Relaxed crystal structures

EuIrP (P213), relaxed in r2SCAN:
{"group": "P2_13", "cell": {"a": 6.251}, "sites": [["Eu", "4a", 0.1112, 0.1112, 0.1112], ["Ir", "4a", 0.4146, 0.4146, 0.4146], ["P", "4a", 0.8323, 0.8323, 0.8323]]}

CaIrP (Pnma), relaxed in r2SCAN:
{"group": "Pnma", "cell": {"a": 6.813, "b": 4.099, "c": 7.335}, "sites": [["Ca", "4c", 0.0119, 0.25, 0.6769], ["Ir", "4c", 0.1449, 0.25, 0.0643], ["P", "4c", 0.7975, 0.25, 0.1148]]}

Sc3RuOs2P3 (Amm2), relaxed in r2SCAN:
{"group": "Amm2", "cell": {"a": 3.647, "b": 11.311, "c": 6.515}, "sites": [["Sc", "2b", 0.5, 0, 0.59], ["Sc", "4e", 0.5, 0.2956, 0.7049], ["Ru", "2a", 0, 0, 0.2456], ["Os", "4d", 0, 0.1222, 0.878], ["P", "4d", 0, 0.3328, 0.0012], ["P", "2b", 0.5, 0, 0.0008]]}

ZrReP (P-62m), relaxed in r2SCAN:
{"group": "P-62m", "cell": {"a": 6.745, "c": 3.545}, "sites": [["Zr", "3g", 0.5921, 0, 0.5], ["Re", "3f", 0.2453, 0, 0], ["P", "2c", "1/3", "2/3", 0], ["P", "1b", 0, 0, 0.5]]}

ZrTcP (P-62m), relaxed in r2SCAN:
{"group": "P-62m", "cell": {"a": 6.745, "c": 3.529}, "sites": [["Zr", "3g", 0.5927, 0, 0.5], ["Tc", "3f", 0.2444, 0, 0], ["P", "2c", "1/3", "2/3", 0], ["P", "1b", 0, 0, 0.5]]}

TiTcP (P-62m), relaxed in PBE:
{"group": "P-62m", "cell": {"a": 6.544, "c": 3.384}, "sites": [["Ti", "3g", 0.5939, 0, 0.5], ["Tc", "3f", 0.2519, 0, 0], ["P", "2c", "1/3", "2/3", 0], ["P", "1b", 0, 0, 0.5]]}

TiReP (P-62m), relaxed in r2SCAN:
{"group": "P-62m", "cell": {"a": 6.61, "c": 3.283}, "sites": [["Ti", "3g", 0.5965, 0, 0.5], ["Re", "3f", 0.256, 0, 0], ["P", "2c", "1/3", "2/3", 0], ["P", "1b", 0, 0, 0.5]]}
